Relaxed structures from a DFT study of these cases:
- bis(cyclopentadienyl)cobalt adsorbed on a full inhibitor layer of acetylacetone (enol) (bound by Hacac → C5H7O2* + ½ H2; 2.7 per nm²) on bare Cu(111)
- the reaction CoCp2 → Co(C5H5)* + C5H5* (CoCp2 = bis(cyclopentadienyl)cobalt) at a full inhibitor layer of acetylacetone (enol) (bound by Hacac → C5H7O2* + ½ H2; 2.7 per nm²) on bare Cu(111)
- the reaction CoCp2 → C10H9Co* + H* (by C-H scission; CoCp2 = bis(cyclopentadienyl)cobalt) at a full inhibitor layer of acetylacetone (enol) (bound by Hacac → C5H7O2* + ½ H2; 2.7 per nm²) on bare Cu(111)
- bis(cyclopentadienyl)cobalt adsorbed on a full inhibitor layer of acetylacetone (enol) (bound by Hacac → C5H7O2* + ½ H2; 2.7 per nm²), less one molecule per cell, on bare Cu(111)
- the reaction CoCp2 → C10H9Co* + H* (by C-H scission; CoCp2 = bis(cyclopentadienyl)cobalt) at a full inhibitor layer of acetylacetone (enol) (bound by Hacac → C5H7O2* + ½ H2; 2.7 per nm²), less one molecule per cell, on bare Cu(111)
- the reaction CoCp2 → Co(C5H5)* + C5H5* (CoCp2 = bis(cyclopentadienyl)cobalt) at a full inhibitor layer of acetylacetone (enol) (bound by Hacac → C5H7O2* + ½ H2; 2.7 per nm²), less one molecule per cell, on bare Cu(111)

They can include metastable forms and reference structures, such as a clean host or a free molecule. Learned potentials proposed many of the starting structures, and made any amorphous part.

A slab (C25CoCu108H31O6, net moment 0.6 μB), relaxed in r2SCAN+rVV10 with the first 54 atoms held:
171
Lattice="13.0813 0 0 -6.5407 11.3288 0 0 0 25" pbc="T T F"
Cu 2.907 0 6
Cu 7.267 0 6
Cu 11.628 0 6
Cu 0.727 1.259 6
Cu 5.087 1.259 6
Cu 9.448 1.259 6
Cu -1.454 2.518 6
Cu 2.907 2.518 6
Cu 7.267 2.518 6
Cu 0.727 3.776 6
Cu 5.087 3.776 6
Cu 9.448 3.776 6
Cu -1.454 5.035 6
Cu 2.907 5.035 6
Cu 7.267 5.035 6
Cu -3.634 6.294 6
Cu 0.727 6.294 6
Cu 5.087 6.294 6
Cu -1.454 7.553 6
Cu 2.907 7.553 6
Cu 7.267 7.553 6
Cu -3.634 8.811 6
Cu 0.727 8.811 6
Cu 5.087 8.811 6
Cu -5.814 10.07 6
Cu -1.453 10.07 6
Cu 2.907 10.07 6
Cu 1.454 0 8.056
Cu 5.814 0 8.056
Cu 10.174 0 8.056
Cu -0.727 1.259 8.056
Cu 3.634 1.259 8.056
Cu 7.994 1.259 8.056
Cu 1.454 2.518 8.056
Cu 5.814 2.518 8.056
Cu 10.174 2.518 8.056
Cu -0.727 3.776 8.056
Cu 3.634 3.776 8.056
Cu 7.994 3.776 8.056
Cu -2.907 5.035 8.056
Cu 1.454 5.035 8.056
Cu 5.814 5.035 8.056
Cu -0.727 6.294 8.056
Cu 3.634 6.294 8.056
Cu 7.994 6.294 8.056
Cu -2.907 7.553 8.056
Cu 1.454 7.553 8.056
Cu 5.814 7.553 8.056
Cu -5.087 8.811 8.056
Cu -0.727 8.811 8.056
Cu 3.634 8.811 8.056
Cu -2.907 10.07 8.056
Cu 1.454 10.07 8.056
Cu 5.814 10.07 8.056
Cu 8.721 0 10.11
Cu 2.176 1.254 10.068
Cu 6.538 1.254 10.105
Cu 10.891 1.258 10.128
Cu -0.023 2.513 10.131
Cu 4.353 2.503 10.077
Cu 8.712 2.5 10.13
Cu 10.888 3.748 10.119
Cu 2.155 3.759 10.116
Cu 6.538 3.761 10.097
Cu 0.009 5.01 10.1
Cu 4.357 5.022 10.076
Cu 8.71 5.024 10.106
Cu -2.202 6.279 10.078
Cu 2.183 6.282 10.098
Cu 6.547 6.296 10.13
Cu 0.007 7.535 10.08
Cu 4.354 7.54 10.079
Cu -2.206 8.809 10.132
Cu 2.17 8.796 10.084
Cu 6.538 8.785 10.097
Cu -4.361 10.039 10.105
Cu -0.031 10.051 10.111
Cu 4.348 10.054 10.072
Cu -2.182 11.304 10.1
Cu 6.531 11.322 10.06
Cu 8.718 7.541 10.176
Cu 2.882 0.022 12.082
Cu 0.741 1.202 12.084
Cu 5.057 1.246 12.117
Cu 2.909 2.491 12.128
Cu 5.028 3.759 12.105
Cu 9.481 3.77 12.113
Cu -1.419 5.033 12.061
Cu 2.911 5.013 12.125
Cu 7.196 5.058 12.119
Cu 0.744 6.271 12.132
Cu 5.048 6.275 12.129
Cu -1.412 7.521 12.051
Cu 2.918 7.534 12.123
Cu 0.737 8.801 12.117
Cu 5.054 8.79 12.113
Cu 2.904 10.025 12.112
Cu 7.238 10.08 12.074
Cu 0.711 11.292 12.129
Cu 5.103 11.254 12.081
Cu 9.425 1.167 12.2
Cu 7.194 2.434 12.156
Cu 11.644 2.476 12.212
Cu 0.767 3.746 12.222
Cu -3.615 6.267 12.162
Cu 7.203 7.548 12.232
Cu -3.632 8.81 12.23
Cu -1.444 10.076 12.227
O 7.957 3.694 13.602
O 10.394 1.893 13.917
O -0.272 3.279 14.018
O -3.143 5.665 14.048
O 8.176 8.218 13.978
O -2.451 9.502 14.023
H 4.52 0.716 14.787
H 0.067 5.48 14.754
C 0.666 6.38 14.79
H -0.857 8.027 14.808
H 5.827 9.346 14.762
H 3.422 10.744 14.811
H 2.061 2.401 14.914
C 7.774 3.816 14.878
C 0.178 7.72 14.852
C -5.182 8.999 14.948
C 10.856 1.318 14.963
C -0.049 2.53 15.027
H 5.751 3.202 14.981
H 2.754 5.591 14.984
C 2.083 6.438 14.954
C 2.478 7.813 15.017
C 1.3 8.605 14.954
H 1.249 9.681 15.008
C -2.982 10.171 14.978
H 3.49 8.175 15.125
H 6.904 1.902 15.168
C 9.51 5.575 15.231
C 10.007 0.229 15.548
C 12.101 1.61 15.533
C 6.708 2.941 15.452
C 6.511 8.914 15.508
C -4.273 9.937 15.468
H 6.231 7.865 15.627
C -2.15 11.275 15.561
H 8.984 0.592 15.677
C 1.303 2.648 15.668
C 8.482 4.708 15.666
H -1.15 10.897 15.794
H -2.988 7.492 15.928
H 1.478 3.686 15.966
H -1.833 6.212 16.274
C -2.899 6.452 16.251
H -4.615 10.557 16.287
H 3.944 0.396 16.447
H 12.389 1.042 16.408
H 6.4 9.453 16.449
H 1.421 1.995 16.532
H 6.625 3.03 16.535
H 3.852 11.176 16.493
Co 1.221 7.334 16.581
H 8.236 4.727 16.72
H -3.317 6.341 17.251
H -0.242 5.428 18.089
H -1.062 7.995 18.066
H 2.446 5.431 18.242
C 0.389 6.298 18.182
C -0.042 7.655 18.164
C 1.809 6.302 18.254
C 2.252 7.661 18.348
C 1.11 8.495 18.295
H 1.107 9.574 18.303
H 3.279 7.987 18.403

A slab (C25CoCu108H31O6, net moment 0.2 μB), relaxed in r2SCAN+rVV10 with the first 54 atoms held:
171
Lattice="13.0813 0 0 -6.5407 11.3288 0 0 0 25" pbc="T T F"
Cu 2.907 0 6
Cu 7.267 0 6
Cu 11.628 0 6
Cu 0.727 1.259 6
Cu 5.087 1.259 6
Cu 9.448 1.259 6
Cu -1.454 2.518 6
Cu 2.907 2.518 6
Cu 7.267 2.518 6
Cu 0.727 3.776 6
Cu 5.087 3.776 6
Cu 9.448 3.776 6
Cu -1.454 5.035 6
Cu 2.907 5.035 6
Cu 7.267 5.035 6
Cu -3.634 6.294 6
Cu 0.727 6.294 6
Cu 5.087 6.294 6
Cu -1.454 7.553 6
Cu 2.907 7.553 6
Cu 7.267 7.553 6
Cu -3.634 8.811 6
Cu 0.727 8.811 6
Cu 5.087 8.811 6
Cu -5.814 10.07 6
Cu -1.453 10.07 6
Cu 2.907 10.07 6
Cu 1.454 0 8.056
Cu 5.814 0 8.056
Cu 10.174 0 8.056
Cu -0.727 1.259 8.056
Cu 3.634 1.259 8.056
Cu 7.994 1.259 8.056
Cu 1.454 2.518 8.056
Cu 5.814 2.518 8.056
Cu 10.174 2.518 8.056
Cu -0.727 3.776 8.056
Cu 3.634 3.776 8.056
Cu 7.994 3.776 8.056
Cu -2.907 5.035 8.056
Cu 1.454 5.035 8.056
Cu 5.814 5.035 8.056
Cu -0.727 6.294 8.056
Cu 3.634 6.294 8.056
Cu 7.994 6.294 8.056
Cu -2.907 7.553 8.056
Cu 1.454 7.553 8.056
Cu 5.814 7.553 8.056
Cu -5.087 8.811 8.056
Cu -0.727 8.811 8.056
Cu 3.634 8.811 8.056
Cu -2.907 10.07 8.056
Cu 1.454 10.07 8.056
Cu 5.814 10.07 8.056
Cu 13.067 0.011 10.118
Cu 2.157 1.249 10.094
Cu 10.887 1.25 10.092
Cu 6.546 1.258 10.109
Cu 0.011 2.511 10.122
Cu 4.363 2.506 10.086
Cu 8.714 2.515 10.144
Cu 2.195 3.777 10.098
Cu 6.514 3.751 10.126
Cu 10.887 3.761 10.132
Cu -0.034 5.023 10.086
Cu 4.336 5.019 10.115
Cu 8.728 5.02 10.126
Cu -2.196 6.275 10.148
Cu 2.196 6.252 10.117
Cu 6.533 6.285 10.071
Cu 0 7.521 10.107
Cu 4.346 7.548 10.068
Cu 8.719 7.54 10.111
Cu -2.19 8.796 10.107
Cu 2.169 8.795 10.06
Cu 6.527 8.802 10.077
Cu -4.369 10.05 10.092
Cu -0.024 10.05 10.097
Cu 4.357 10.071 10.099
Cu -2.18 11.303 10.094
Cu 2.17 11.318 10.089
Cu 5.074 1.222 12.125
Cu 9.425 1.18 12.128
Cu -1.424 2.48 12.091
Cu 2.925 2.463 12.074
Cu 0.753 3.783 12.1
Cu 7.203 5.06 12.056
Cu 5.07 6.336 12.073
Cu -1.394 7.512 12.128
Cu 2.913 7.565 12.098
Cu 7.202 7.57 12.12
Cu -3.699 8.839 12.138
Cu 0.759 8.784 12.105
Cu 5.067 8.805 12.13
Cu 2.881 10.02 12.101
Cu 7.244 10.049 12.1
Cu -3.635 11.315 12.089
Cu 0.723 11.283 12.128
Cu 5.081 11.286 12.144
Cu 0.751 1.245 12.218
Cu 7.195 2.456 12.199
Cu 9.425 3.74 12.189
Cu 5.023 3.762 12.203
Cu -1.424 5.018 12.2
Cu 0.76 6.281 12.159
Cu 9.417 6.321 12.17
Cu -1.426 10.084 12.174
Cu 2.958 5.042 12.421
H 1.333 4.997 13.105
O -2.221 8.747 13.669
O 11.015 0.964 13.919
O 8.032 3.289 13.869
O 10.604 4.266 13.868
C 4.008 4.365 14.036
O 8.815 6.751 14.064
O 0.75 1.468 14.226
H 5.839 5.598 14.488
H 2.352 3.014 14.74
H 3.152 7.842 14.667
H 2.88 10.434 14.722
C 5.116 4.866 14.828
H -4.078 10.793 14.801
C 11.25 0.184 14.913
C -2.05 8.567 14.939
H 7.487 0.895 15.027
C 8.353 2.815 15.014
C 3.287 3.516 14.962
H 0.983 6.308 14.953
H 0.005 9.086 15.011
C 0.65 0.513 15.058
C 10.625 3.819 15.063
H -0.379 3.475 15.257
C -3.981 7.007 15.264
H -1.086 10.407 15.372
H 6.372 2.169 15.466
C -0.92 9.338 15.544
C 3.52 10.829 15.52
C 5.975 11.256 15.452
C 7.397 1.825 15.605
C 2.885 7.287 15.559
C -4.606 11.3 15.622
C 9.549 3.144 15.662
C 1.736 6.472 15.711
C -2.873 7.762 15.715
C -1.169 4.002 15.805
H -0.919 5.066 15.808
H 2.581 0.789 15.948
Co 3.449 5.34 15.886
H 9.473 0.242 16.065
C 5.122 4.269 16.127
H 7.983 5.408 16.114
H 7.171 6.975 16.138
C 3.977 3.427 16.209
H 3.798 10.029 16.204
H 6.024 10.507 16.232
C 8.132 6.475 16.291
H -4.754 10.586 16.432
H -0.798 9.145 16.609
H 7.593 1.614 16.657
H 9.708 2.747 16.657
C 3.672 7.166 16.746
H -1.217 3.627 16.827
H -2.697 7.78 16.783
H 5.835 4.46 16.915
H 4.631 7.632 16.916
C 1.808 5.841 16.991
H 3.661 2.866 17.077
H 8.463 6.639 17.316
H 1.103 5.124 17.382
C 2.992 6.293 17.644
H 3.35 5.968 18.609

A slab (C25CoCu108H31O6), relaxed in r2SCAN+rVV10 with the first 54 atoms held:
171
Lattice="13.0813 0 0 -6.5407 11.3288 0 0 0 25" pbc="T T F"
Cu 2.907 0 6
Cu 7.267 0 6
Cu 11.628 0 6
Cu 0.727 1.259 6
Cu 5.087 1.259 6
Cu 9.448 1.259 6
Cu -1.454 2.518 6
Cu 2.907 2.518 6
Cu 7.267 2.518 6
Cu 0.727 3.776 6
Cu 5.087 3.776 6
Cu 9.448 3.776 6
Cu -1.454 5.035 6
Cu 2.907 5.035 6
Cu 7.267 5.035 6
Cu -3.634 6.294 6
Cu 0.727 6.294 6
Cu 5.087 6.294 6
Cu -1.454 7.553 6
Cu 2.907 7.553 6
Cu 7.267 7.553 6
Cu -3.634 8.811 6
Cu 0.727 8.811 6
Cu 5.087 8.811 6
Cu -5.814 10.07 6
Cu -1.453 10.07 6
Cu 2.907 10.07 6
Cu 1.454 0 8.056
Cu 5.814 0 8.056
Cu 10.174 0 8.056
Cu -0.727 1.259 8.056
Cu 3.634 1.259 8.056
Cu 7.994 1.259 8.056
Cu 1.454 2.518 8.056
Cu 5.814 2.518 8.056
Cu 10.174 2.518 8.056
Cu -0.727 3.776 8.056
Cu 3.634 3.776 8.056
Cu 7.994 3.776 8.056
Cu -2.907 5.035 8.056
Cu 1.454 5.035 8.056
Cu 5.814 5.035 8.056
Cu -0.727 6.294 8.056
Cu 3.634 6.294 8.056
Cu 7.994 6.294 8.056
Cu -2.907 7.553 8.056
Cu 1.454 7.553 8.056
Cu 5.814 7.553 8.056
Cu -5.087 8.811 8.056
Cu -0.727 8.811 8.056
Cu 3.634 8.811 8.056
Cu -2.907 10.07 8.056
Cu 1.454 10.07 8.056
Cu 5.814 10.07 8.056
Cu 13.077 0.006 10.113
Cu 2.157 1.251 10.109
Cu 6.54 1.257 10.109
Cu 10.888 1.255 10.101
Cu 0.001 2.511 10.132
Cu 4.365 2.511 10.092
Cu 2.205 3.773 10.093
Cu 6.52 3.752 10.136
Cu 10.881 3.753 10.127
Cu -0.024 5.021 10.06
Cu 4.343 5.018 10.125
Cu 8.736 5.021 10.134
Cu 2.206 6.255 10.098
Cu 6.528 6.284 10.065
Cu -0.012 7.527 10.149
Cu 4.353 7.547 10.065
Cu 8.715 7.528 10.098
Cu -2.183 8.783 10.105
Cu 2.138 8.787 10.091
Cu 6.531 8.806 10.073
Cu -0.011 10.045 10.097
Cu -4.373 10.064 10.07
Cu 4.35 10.064 10.083
Cu -2.19 11.325 10.071
Cu 2.173 11.327 10.096
Cu 8.712 2.508 10.158
Cu -2.185 6.289 10.155
Cu 5.074 1.225 12.134
Cu -1.415 2.476 12.129
Cu 2.937 2.456 12.087
Cu 0.786 3.773 12.089
Cu -1.388 5.027 12.109
Cu 7.213 5.066 12.073
Cu 0.792 6.247 12.097
Cu 5.085 6.337 12.081
Cu 2.921 7.558 12.082
Cu 7.221 7.566 12.112
Cu -3.676 8.846 12.079
Cu 5.079 8.8 12.121
Cu 2.876 10.008 12.085
Cu 7.263 10.041 12.112
Cu -1.489 10.093 12.085
Cu -3.633 11.299 12.123
Cu 0.699 11.291 12.114
Cu 5.099 11.262 12.102
Cu 0.761 1.237 12.228
Cu 9.413 1.165 12.157
Cu 7.198 2.469 12.224
Cu 5.044 3.759 12.22
Cu 9.379 3.763 12.206
Cu 9.366 6.328 12.198
Cu -1.469 7.545 12.215
Cu 0.729 8.799 12.216
Cu 2.979 5.036 12.426
H 1.337 5.008 13.106
O -2.212 4.015 13.678
O 10.837 1.065 13.774
O 8.266 3.034 14.003
O -2.89 6.785 14.005
O -0.486 8.188 13.984
C 3.984 4.382 14.068
O 0.523 1.572 14.228
H 5.891 5.502 14.491
H 3.571 7.885 14.591
H 3.091 10.075 14.599
C 10.983 0.344 14.834
H 2.247 3.156 14.796
C 5.127 4.82 14.847
H 1.207 6.661 14.834
H 7.815 7.858 14.798
H -0.041 10.653 14.857
C 3.211 3.602 15.013
C -2.212 4.011 14.963
C -3.179 7.551 14.979
C -1.008 8.779 14.994
H -4.428 10.83 15.007
H 8.88 0.217 15.142
C 0.363 0.68 15.114
C 8.607 2.995 15.22
H -0.111 4.025 15.229
H -0.883 5.61 15.319
C 3.226 10.93 15.279
C 12.196 0.148 15.493
C 3.196 7.412 15.491
C 8.514 7.445 15.541
C -2.277 8.488 15.511
C -0.985 4.56 15.614
C 1.949 6.746 15.614
C -0.186 9.869 15.612
H 6.723 2.093 15.707
C 9.816 3.514 15.724
H 8.259 6.389 15.669
C 1.608 0.129 15.756
Co 3.509 5.438 15.884
H 0.806 9.481 15.859
H 2.301 0.937 15.997
C 7.66 2.347 16.2
C 5.086 4.265 16.162
C 3.89 3.5 16.264
H 3.294 10.558 16.302
H 5.643 10.786 16.327
H -2.61 9.073 16.359
H 8.396 7.984 16.481
H -0.65 10.3 16.499
H 8.11 1.441 16.612
H -5.137 10.853 16.64
H -1.027 4.481 16.7
C 3.914 7.242 16.713
H 9.953 3.487 16.798
C 1.895 6.154 16.911
H 4.916 7.594 16.908
H 7.472 3.008 17.047
H 5.798 4.448 16.952
H 3.534 2.987 17.146
H 1.092 5.542 17.292
C 3.102 6.476 17.6
H 3.38 6.138 18.586

A slab (C15Cu108H21O6), relaxed in r2SCAN+rVV10 with the first 54 atoms held:
150
Lattice="13.0813 0 0 -6.5407 11.3288 0 0 0 25" pbc="T T F"
Cu 2.907 0 6
Cu 7.267 0 6
Cu 11.628 0 6
Cu 0.727 1.259 6
Cu 5.087 1.259 6
Cu 9.448 1.259 6
Cu -1.454 2.518 6
Cu 2.907 2.518 6
Cu 7.267 2.518 6
Cu 0.727 3.776 6
Cu 5.087 3.776 6
Cu 9.448 3.776 6
Cu -1.454 5.035 6
Cu 2.907 5.035 6
Cu 7.267 5.035 6
Cu -3.634 6.294 6
Cu 0.727 6.294 6
Cu 5.087 6.294 6
Cu -1.454 7.553 6
Cu 2.907 7.553 6
Cu 7.267 7.553 6
Cu -3.634 8.811 6
Cu 0.727 8.811 6
Cu 5.087 8.811 6
Cu -5.814 10.07 6
Cu -1.453 10.07 6
Cu 2.907 10.07 6
Cu 1.454 0 8.056
Cu 5.814 0 8.056
Cu 10.174 0 8.056
Cu -0.727 1.259 8.056
Cu 3.634 1.259 8.056
Cu 7.994 1.259 8.056
Cu 1.454 2.518 8.056
Cu 5.814 2.518 8.056
Cu 10.174 2.518 8.056
Cu -0.727 3.776 8.056
Cu 3.634 3.776 8.056
Cu 7.994 3.776 8.056
Cu -2.907 5.035 8.056
Cu 1.454 5.035 8.056
Cu 5.814 5.035 8.056
Cu -0.727 6.294 8.056
Cu 3.634 6.294 8.056
Cu 7.994 6.294 8.056
Cu -2.907 7.553 8.056
Cu 1.454 7.553 8.056
Cu 5.814 7.553 8.056
Cu -5.087 8.811 8.056
Cu -0.727 8.811 8.056
Cu 3.634 8.811 8.056
Cu -2.907 10.07 8.056
Cu 1.454 10.07 8.056
Cu 5.814 10.07 8.056
Cu -0.005 0.007 10.116
Cu 2.16 1.252 10.114
Cu 6.541 1.256 10.113
Cu 10.89 1.254 10.111
Cu -0.011 2.502 10.12
Cu 4.361 2.501 10.084
Cu 2.194 3.762 10.078
Cu 6.546 3.75 10.104
Cu 10.882 3.753 10.13
Cu -0.013 5.021 10.082
Cu 4.367 5.023 10.088
Cu 8.729 5.022 10.135
Cu 2.189 6.278 10.078
Cu 6.529 6.284 10.078
Cu -0.023 7.539 10.141
Cu 4.353 7.542 10.084
Cu 8.71 7.53 10.095
Cu -2.186 8.777 10.107
Cu 2.142 8.779 10.109
Cu 6.527 8.804 10.076
Cu -0.007 10.037 10.099
Cu -4.373 10.066 10.07
Cu 4.353 10.061 10.089
Cu -2.187 11.32 10.071
Cu 2.176 11.32 10.096
Cu 8.717 2.502 10.153
Cu -2.187 6.281 10.155
Cu 5.062 1.236 12.136
Cu -1.404 2.471 12.149
Cu 2.944 2.508 12.121
Cu 0.81 3.771 12.084
Cu 5.069 3.761 12.129
Cu -1.339 5.016 12.124
Cu 2.936 5.017 12.145
Cu 7.198 5.06 12.097
Cu 0.793 6.248 12.093
Cu 5.068 6.279 12.136
Cu 2.92 7.515 12.13
Cu 7.208 7.554 12.113
Cu 5.07 8.776 12.13
Cu -3.683 8.851 12.075
Cu 2.881 9.987 12.098
Cu 7.257 10.033 12.11
Cu -1.494 10.094 12.082
Cu 5.096 11.247 12.118
Cu -3.632 11.312 12.119
Cu 0.694 11.289 12.111
Cu 9.407 1.147 12.157
Cu 0.774 1.229 12.206
Cu 7.195 2.46 12.212
Cu 9.413 3.773 12.182
Cu 9.358 6.326 12.183
Cu -1.471 7.534 12.219
Cu 0.735 8.796 12.236
O 10.766 1.07 13.746
O -2.179 4.017 13.676
O 8.285 3.145 13.87
O -2.86 6.844 13.943
O -0.449 8.224 13.941
O 0.391 1.641 14.125
H 7.85 7.931 14.745
H 2.941 10.24 14.797
C 10.902 0.467 14.881
C -3.149 7.604 14.928
H 0.026 10.668 14.873
C -2.239 4.065 14.96
C -0.963 8.803 14.964
H -4.457 11.07 15.028
C 0.274 0.829 15.092
C 8.485 3.268 15.119
H 8.81 0.457 15.275
H -0.163 3.924 15.322
H -0.796 5.566 15.318
H 6.442 2.749 15.44
C 3.133 11.133 15.412
C 12.118 0.332 15.545
C 8.546 7.504 15.482
C -2.238 8.522 15.471
C -1.005 4.543 15.648
H 8.272 6.453 15.598
C -0.126 9.865 15.606
C 1.544 0.37 15.749
C 9.701 3.702 15.676
H 0.859 9.455 15.837
H 2.185 1.231 15.95
C 7.339 2.927 16.031
H -2.563 9.093 16.33
H 8.43 8.036 16.425
H 5.577 11.056 16.443
H -0.581 10.276 16.506
H 3.23 10.832 16.454
H 7.568 2.032 16.617
H 7.159 3.735 16.743
H -1.092 4.515 16.733
H -5.167 11.128 16.661
H 9.75 3.772 16.755

A slab (C15Cu108H21O6), relaxed in r2SCAN+rVV10 with the first 54 atoms held:
150
Lattice="13.0813 0 0 -6.5407 11.3288 0 0 0 25" pbc="T T F"
Cu 2.907 0 6
Cu 7.267 0 6
Cu 11.628 0 6
Cu 0.727 1.259 6
Cu 5.087 1.259 6
Cu 9.448 1.259 6
Cu -1.454 2.518 6
Cu 2.907 2.518 6
Cu 7.267 2.518 6
Cu 0.727 3.776 6
Cu 5.087 3.776 6
Cu 9.448 3.776 6
Cu -1.454 5.035 6
Cu 2.907 5.035 6
Cu 7.267 5.035 6
Cu -3.634 6.294 6
Cu 0.727 6.294 6
Cu 5.087 6.294 6
Cu -1.454 7.553 6
Cu 2.907 7.553 6
Cu 7.267 7.553 6
Cu -3.634 8.811 6
Cu 0.727 8.811 6
Cu 5.087 8.811 6
Cu -5.814 10.07 6
Cu -1.453 10.07 6
Cu 2.907 10.07 6
Cu 1.454 0 8.056
Cu 5.814 0 8.056
Cu 10.174 0 8.056
Cu -0.727 1.259 8.056
Cu 3.634 1.259 8.056
Cu 7.994 1.259 8.056
Cu 1.454 2.518 8.056
Cu 5.814 2.518 8.056
Cu 10.174 2.518 8.056
Cu -0.727 3.776 8.056
Cu 3.634 3.776 8.056
Cu 7.994 3.776 8.056
Cu -2.907 5.035 8.056
Cu 1.454 5.035 8.056
Cu 5.814 5.035 8.056
Cu -0.727 6.294 8.056
Cu 3.634 6.294 8.056
Cu 7.994 6.294 8.056
Cu -2.907 7.553 8.056
Cu 1.454 7.553 8.056
Cu 5.814 7.553 8.056
Cu -5.087 8.811 8.056
Cu -0.727 8.811 8.056
Cu 3.634 8.811 8.056
Cu -2.907 10.07 8.056
Cu 1.454 10.07 8.056
Cu 5.814 10.07 8.056
Cu 2.178 1.242 10.14
Cu 10.893 1.246 10.075
Cu 6.553 1.257 10.118
Cu 0.002 2.507 10.091
Cu 4.347 2.499 10.111
Cu 8.713 2.522 10.124
Cu 6.544 3.747 10.102
Cu 2.179 3.757 10.099
Cu 10.884 3.772 10.135
Cu -0.022 5.017 10.127
Cu 4.355 5.017 10.079
Cu 8.722 5.012 10.106
Cu -2.178 6.275 10.107
Cu 2.172 6.277 10.081
Cu 6.521 6.28 10.068
Cu -0.007 7.542 10.087
Cu 8.711 7.545 10.064
Cu 4.359 7.553 10.122
Cu -2.181 8.802 10.078
Cu 2.165 8.784 10.086
Cu 6.528 8.814 10.129
Cu -4.381 10.065 10.127
Cu -0.007 10.055 10.083
Cu 4.357 10.051 10.125
Cu -2.198 11.311 10.113
Cu 2.166 11.301 10.071
Cu 6.535 11.314 10.138
Cu 0.737 1.234 12.117
Cu 5.105 1.228 12.138
Cu 9.394 1.179 12.055
Cu 11.594 2.513 12.068
Cu 0.724 3.833 12.119
Cu 5.092 3.778 12.123
Cu 7.234 5.044 12.088
Cu 2.925 5.062 12.109
Cu 0.733 6.306 12.135
Cu 5.08 6.26 12.128
Cu 9.429 6.301 12.098
Cu -1.443 7.55 12.133
Cu 2.882 7.529 12.141
Cu 7.282 7.484 12.079
Cu -3.596 8.739 12.082
Cu 0.715 8.782 12.144
Cu -1.43 10.027 12.128
Cu 2.848 10.019 12.123
Cu 0.704 11.276 12.129
Cu 4.984 11.275 12.132
Cu 3 2.529 12.176
Cu 7.218 2.48 12.227
Cu 9.424 3.768 12.2
Cu -1.443 5.07 12.224
Cu 5.039 8.742 12.226
Cu 7.286 10.004 12.191
Cu -3.557 11.288 12.199
O 12.258 1.233 13.627
O 1.535 2.571 13.662
O 8.339 2.973 13.912
O -2.309 4.257 13.935
O 6.072 9.418 13.905
O -4.641 10.833 13.892
C -0.802 1.393 14.906
C 1.391 2.548 14.941
H 6.039 3.965 14.9
H 5.802 6.921 14.919
H -2.306 9.929 14.909
C 8.124 3.639 14.986
C -2.754 4.796 15.007
H -1.889 6.723 14.981
C 6.545 8.894 14.974
C -4.403 10.177 14.966
H 10.207 1.396 15.291
H 3.449 2.634 15.436
H 2.639 4.184 15.434
H 4.417 11.139 15.38
C -5.309 9.272 15.535
H 3.719 0.111 15.634
C 11.097 0.862 15.643
C 0.256 2.024 15.566
C 6.761 3.503 15.588
C 9.076 4.489 15.562
C -1.888 5.842 15.638
C 5.743 7.79 15.588
H 4.69 8.075 15.631
C -3.053 10.373 15.581
H 6.495 2.445 15.652
C 2.519 3.134 15.725
H -0.856 5.487 15.678
H -5.004 8.772 16.445
H 8.798 5.001 16.474
H 0.208 2.08 16.645
H 6.681 3.976 16.566
H -2.23 6.134 16.629
H 6.103 7.506 16.576
H -2.965 9.918 16.566
H 11.188 0.973 16.722
H 2.373 3.061 16.801
